Relaxed structures from a DFT study of CCHCHCHCHC adsorbed on Si-terminated C54-TiSi2(111)

They can include metastable forms and reference structures, such as a clean host or a free molecule. Learned potentials proposed many of the starting structures, and made any amorphous part.

A slab (C6H4Si48Ti24), relaxed in rev-vdW-DF2 with the first 30 atoms held:
82
Lattice="11.8869 0 0 -3.2621 11.4608 0 0 0 22.5" pbc="T T F"
Si 0.07 2.651 6
Si 6.014 2.651 6
Si 2.945 6.471 6
Si 8.889 6.471 6
Si -0.123 10.292 6
Si 5.82 10.292 6
Si 3.042 1.896 6.934
Si 8.986 1.896 6.934
Si -0.026 5.716 6.934
Si 5.917 5.716 6.934
Si 2.849 9.536 6.934
Si 8.792 9.536 6.934
Ti 5.072 0.384 7.256
Ti 11.016 0.384 7.256
Ti 2.004 4.204 7.256
Ti 7.947 4.204 7.256
Ti -1.065 8.024 7.256
Ti 4.879 8.024 7.256
Ti -0.968 3.448 8.19
Ti 4.975 3.448 8.19
Ti 1.907 7.269 8.19
Ti 7.85 7.269 8.19
Ti -1.162 11.089 8.19
Ti 4.782 11.089 8.19
Si 1.062 1.936 8.512
Si 7.005 1.936 8.512
Si 3.937 5.757 8.512
Si 9.88 5.757 8.512
Si 0.868 9.577 8.512
Si 6.812 9.577 8.512
Si 0.918 5.04 9.449
Si -2.144 8.859 9.449
Si 3.961 1.207 9.456
Si 9.946 1.212 9.455
Si 6.862 5.037 9.458
Si 3.801 8.851 9.46
Si 8.838 3.429 9.71
Si 2.91 3.476 9.732
Si -0.146 7.286 9.722
Si 5.794 7.28 9.744
Si 2.703 11.083 9.74
Si 8.672 11.093 9.721
Si 5.793 2.6 10.498
Si -0.001 2.731 10.516
Si 8.788 6.561 10.525
Si -0.252 10.338 10.522
Si 5.703 10.346 10.531
Si 2.835 6.516 10.551
Ti 1.958 1.161 11.094
Ti 7.931 1.189 11.14
Ti -1.087 5.011 11.125
Ti 1.8 8.827 11.119
Ti 7.739 8.841 11.139
Ti 4.898 4.953 11.195
Ti 10.9 0.468 11.871
Ti 1.813 4.297 11.871
Ti 7.908 4.369 11.885
Ti -1.206 8.108 11.879
Ti 4.738 8.098 11.907
Ti 4.907 0.478 11.991
Si 9.726 2.74 12.189
Si 3.611 10.412 12.237
Si 0.73 6.593 12.271
Si 6.672 6.584 12.282
Si -2.334 10.389 12.271
Si 3.56 2.715 12.521
Si 6.187 2.9 12.784
Si 0.171 2.625 12.896
Si 3.074 6.423 12.906
Si 9.026 6.499 12.893
Si 0.005 10.222 12.865
Si 5.936 10.302 12.887
C 8.013 2.598 13.2
C 4.863 2.043 13.656
C 8.241 1.866 14.415
C 4.978 0.947 14.532
H 9.258 1.984 14.819
H 4.053 0.515 14.928
C 6.165 0.467 15.136
C 7.492 0.947 15.156
H 2.731 11.102 15.833
H 8.089 0.472 15.942

A slab (C6H4Si48Ti24), relaxed in rev-vdW-DF2 with the first 30 atoms held:
82
Lattice="11.8869 0 0 -3.2621 11.4608 0 0 0 22.5" pbc="T T F"
Si 0.07 2.651 6
Si 6.014 2.651 6
Si 2.945 6.471 6
Si 8.889 6.471 6
Si -0.123 10.292 6
Si 5.82 10.292 6
Si 3.042 1.896 6.934
Si 8.986 1.896 6.934
Si -0.026 5.716 6.934
Si 5.917 5.716 6.934
Si 2.849 9.536 6.934
Si 8.792 9.536 6.934
Ti 5.072 0.384 7.256
Ti 11.016 0.384 7.256
Ti 2.004 4.204 7.256
Ti 7.947 4.204 7.256
Ti -1.065 8.024 7.256
Ti 4.879 8.024 7.256
Ti -0.968 3.448 8.19
Ti 4.975 3.448 8.19
Ti 1.907 7.269 8.19
Ti 7.85 7.269 8.19
Ti -1.162 11.089 8.19
Ti 4.782 11.089 8.19
Si 1.062 1.936 8.512
Si 7.005 1.936 8.512
Si 3.937 5.757 8.512
Si 9.88 5.757 8.512
Si 0.868 9.577 8.512
Si 6.812 9.577 8.512
Si 0.915 5.036 9.44
Si 4.014 1.214 9.472
Si 9.959 1.205 9.458
Si 6.865 5.012 9.458
Si -2.117 8.841 9.45
Si 3.8 8.853 9.458
Si 2.893 3.457 9.687
Si 8.883 3.453 9.737
Si -0.147 7.271 9.729
Si 5.792 7.268 9.717
Si 8.671 11.072 9.719
Si 2.739 11.109 9.783
Si -0.064 2.691 10.541
Si 2.802 6.533 10.525
Si 8.781 6.495 10.536
Si -0.243 10.351 10.51
Si 5.722 10.329 10.572
Si 5.869 2.751 10.662
Ti 1.974 1.185 11.106
Ti -1.065 4.99 11.123
Ti 4.829 5.04 11.062
Ti 1.779 8.829 11.132
Ti 7.771 8.782 11.075
Ti 7.926 1.151 11.184
Ti 10.896 0.431 11.886
Ti 7.821 4.226 11.899
Ti 1.849 4.264 11.859
Ti -1.202 8.067 11.904
Ti 4.8 8.075 11.911
Ti 5.019 0.476 12.041
Si 3.867 2.82 12.237
Si 6.703 6.499 12.236
Si 3.701 10.282 12.23
Si 9.78 2.72 12.286
Si 0.761 6.564 12.26
Si -2.329 10.368 12.262
Si 0.02 10.226 12.845
Si 0.248 2.574 12.892
Si 3.112 6.396 12.87
Si 9.042 6.383 12.896
Si 6.191 10.061 12.919
C 7.02 0.489 13.047
Si 6.682 2.392 13.339
C 4.841 2.087 13.624
C 7.35 0.816 14.461
C 4.354 1.154 14.555
H 8.426 0.889 14.67
H 3.265 1.092 14.683
C 5.135 0.475 15.542
C 6.508 0.453 15.565
H 4.59 0.03 16.377
H 7.01 0.134 16.484

A slab (C6H4Si48Ti24), relaxed in rev-vdW-DF2 with the first 30 atoms held:
82
Lattice="11.8869 0 0 -3.2621 11.4608 0 0 0 22.5" pbc="T T F"
Si 0.07 2.651 6
Si 6.014 2.651 6
Si 2.945 6.471 6
Si 8.889 6.471 6
Si -0.123 10.292 6
Si 5.82 10.292 6
Si 3.042 1.896 6.934
Si 8.986 1.896 6.934
Si -0.026 5.716 6.934
Si 5.917 5.716 6.934
Si 2.849 9.536 6.934
Si 8.792 9.536 6.934
Ti 5.072 0.384 7.256
Ti 11.016 0.384 7.256
Ti 2.004 4.204 7.256
Ti 7.947 4.204 7.256
Ti -1.065 8.024 7.256
Ti 4.879 8.024 7.256
Ti -0.968 3.448 8.19
Ti 4.975 3.448 8.19
Ti 1.907 7.269 8.19
Ti 7.85 7.269 8.19
Ti -1.162 11.089 8.19
Ti 4.782 11.089 8.19
Si 1.062 1.936 8.512
Si 7.005 1.936 8.512
Si 3.937 5.757 8.512
Si 9.88 5.757 8.512
Si 0.868 9.577 8.512
Si 6.812 9.577 8.512
Si 3.974 1.226 9.445
Si 9.947 1.192 9.446
Si 0.923 5.027 9.445
Si -2.127 8.842 9.447
Si 3.79 8.855 9.444
Si 6.867 5.022 9.46
Si 8.857 3.434 9.701
Si 2.914 3.469 9.719
Si -0.147 7.26 9.715
Si 5.798 7.277 9.739
Si 2.688 11.106 9.701
Si 8.661 11.078 9.714
Si -0.051 2.706 10.534
Si 2.833 6.517 10.534
Si 8.787 6.52 10.541
Si -0.249 10.357 10.503
Si 5.843 2.676 10.586
Si 5.702 10.335 10.642
Ti 1.959 1.168 11.085
Ti 7.953 1.194 11.056
Ti -1.069 4.993 11.112
Ti 1.771 8.811 11.071
Ti 7.774 8.81 11.101
Ti 4.877 4.991 11.158
Ti 10.915 0.421 11.898
Ti 1.838 4.255 11.871
Ti 7.887 4.291 11.869
Ti -1.192 8.063 11.88
Ti 4.771 8.065 11.949
Ti 4.997 0.436 12.026
Si 9.778 2.704 12.236
Si 6.733 6.548 12.236
Si -2.281 10.369 12.245
Si 3.71 10.393 12.184
Si 0.761 6.559 12.259
Si 3.706 2.738 12.425
Si 0.053 10.148 12.822
Si 0.233 2.568 12.89
Si 3.095 6.371 12.882
Si 9.072 6.408 12.908
Si 6.388 2.741 12.95
Si 6.271 10.137 13.066
C 4.863 1.972 13.645
C 4.637 9.485 13.603
H 6.954 0.499 14.233
C 4.854 0.778 14.414
C 2.759 11.455 14.511
H 3.935 0.446 14.911
C 3.936 9.349 14.864
C 2.934 10.21 15.221
H 4.143 8.475 15.49
H 2.258 9.962 16.045

A slab (C6H4Si48Ti24), relaxed in rev-vdW-DF2 with the first 30 atoms held:
82
Lattice="11.8869 0 0 -3.2621 11.4608 0 0 0 22.5" pbc="T T F"
Si 0.07 2.651 6
Si 6.014 2.651 6
Si 2.945 6.471 6
Si 8.889 6.471 6
Si -0.123 10.292 6
Si 5.82 10.292 6
Si 3.042 1.896 6.934
Si 8.986 1.896 6.934
Si -0.026 5.716 6.934
Si 5.917 5.716 6.934
Si 2.849 9.536 6.934
Si 8.792 9.536 6.934
Ti 5.072 0.384 7.256
Ti 11.016 0.384 7.256
Ti 2.004 4.204 7.256
Ti 7.947 4.204 7.256
Ti -1.065 8.024 7.256
Ti 4.879 8.024 7.256
Ti -0.968 3.448 8.19
Ti 4.975 3.448 8.19
Ti 1.907 7.269 8.19
Ti 7.85 7.269 8.19
Ti -1.162 11.089 8.19
Ti 4.782 11.089 8.19
Si 1.062 1.936 8.512
Si 7.005 1.936 8.512
Si 3.937 5.757 8.512
Si 9.88 5.757 8.512
Si 0.868 9.577 8.512
Si 6.812 9.577 8.512
Si 9.938 1.209 9.447
Si 6.875 5.04 9.448
Si 3.998 1.201 9.452
Si 0.949 5.024 9.453
Si -2.138 8.864 9.458
Si 3.805 8.861 9.459
Si 2.921 3.429 9.712
Si 8.861 3.455 9.708
Si -0.167 7.248 9.743
Si 5.809 7.294 9.723
Si 2.727 11.107 9.71
Si 8.673 11.107 9.748
Si -0.059 2.677 10.531
Si 5.878 2.71 10.542
Si 2.875 6.544 10.509
Si -0.228 10.352 10.514
Si 5.704 10.377 10.61
Si 8.774 6.532 10.673
Ti 1.996 1.191 11.121
Ti 7.906 1.208 11.06
Ti -1.037 4.984 11.147
Ti 4.825 4.991 11.082
Ti 1.794 8.815 11.165
Ti 7.774 8.83 11.182
Ti 4.999 0.44 11.886
Ti 10.831 0.436 11.9
Ti 1.908 4.235 11.866
Ti 7.805 4.252 11.857
Ti -1.206 8.143 11.921
Ti 4.767 8.068 11.915
Si 6.636 6.444 12.2
Si 0.749 6.502 12.195
Si 3.735 10.39 12.232
Si 3.859 2.724 12.253
Si 9.734 2.713 12.27
Si -2.353 10.452 12.294
Si 0.186 2.642 12.887
Si 6.209 2.59 12.905
Si 3.066 6.427 12.895
Si -0.019 10.343 12.862
Si 6.057 10.065 13.011
Si 9.195 5.87 13.143
C 6.682 8.134 13.132
C -0.875 6.456 13.207
C 7.861 8.257 13.886
H 8.133 9.246 14.288
C -0.792 7.275 14.431
C 8.666 7.139 14.519
H 0.186 7.61 14.796
C -1.931 7.62 15.091
H 8.029 6.626 15.267
H -1.903 8.236 15.995

A slab (C6H4Si48Ti24), relaxed in rev-vdW-DF2 with the first 30 atoms held:
82
Lattice="11.8869 0 0 -3.2621 11.4608 0 0 0 22.5" pbc="T T F"
Si 0.07 2.651 6
Si 6.014 2.651 6
Si 2.945 6.471 6
Si 8.889 6.471 6
Si -0.123 10.292 6
Si 5.82 10.292 6
Si 3.042 1.896 6.934
Si 8.986 1.896 6.934
Si -0.026 5.716 6.934
Si 5.917 5.716 6.934
Si 2.849 9.536 6.934
Si 8.792 9.536 6.934
Ti 5.072 0.384 7.256
Ti 11.016 0.384 7.256
Ti 2.004 4.204 7.256
Ti 7.947 4.204 7.256
Ti -1.065 8.024 7.256
Ti 4.879 8.024 7.256
Ti -0.968 3.448 8.19
Ti 4.975 3.448 8.19
Ti 1.907 7.269 8.19
Ti 7.85 7.269 8.19
Ti -1.162 11.089 8.19
Ti 4.782 11.089 8.19
Si 1.062 1.936 8.512
Si 7.005 1.936 8.512
Si 3.937 5.757 8.512
Si 9.88 5.757 8.512
Si 0.868 9.577 8.512
Si 6.812 9.577 8.512
Si 9.953 1.202 9.436
Si 6.867 5.003 9.442
Si 3.992 1.226 9.462
Si 0.929 5.016 9.451
Si -2.136 8.842 9.452
Si 3.779 8.833 9.466
Si 8.86 3.442 9.714
Si 2.924 3.464 9.716
Si -0.156 7.245 9.726
Si 5.794 7.254 9.707
Si 2.686 11.091 9.73
Si 8.671 11.092 9.742
Si -0.071 2.679 10.539
Si 2.794 6.52 10.541
Si 8.772 6.508 10.536
Si 5.67 10.248 10.5
Si -0.261 10.359 10.49
Si 5.9 2.709 10.713
Ti 7.98 1.115 11.023
Ti 4.838 5.029 11.04
Ti -1.06 5.013 11.098
Ti 1.773 8.822 11.14
Ti 7.746 8.818 11.119
Ti 2.011 1.206 11.153
Ti 10.763 0.468 11.944
Ti 1.889 4.245 11.879
Ti 7.835 4.225 11.881
Ti -1.214 8.066 11.896
Ti 4.77 8.063 11.901
Ti 4.948 0.455 12.014
Si 6.696 6.488 12.206
Si 0.769 6.554 12.245
Si 9.76 2.797 12.332
Si -2.364 10.395 12.262
Si 3.971 2.864 12.378
Si 3.655 10.319 12.377
Si -0.027 10.184 12.803
Si 0.228 2.62 12.897
Si 3.116 6.412 12.899
Si 9.024 6.406 12.897
Si 6.146 9.977 12.894
C 9.06 0.444 13.096
Si 6.951 2.292 13.235
C 5.13 2.017 13.573
C 7.942 0.807 14.064
C 3.698 11.099 14.267
C 4.74 0.936 14.416
C 2.306 11.304 14.678
H 3.723 0.898 14.824
H 4.152 10.293 14.869
H 8.353 1.144 15.039
H 1.864 10.482 15.251
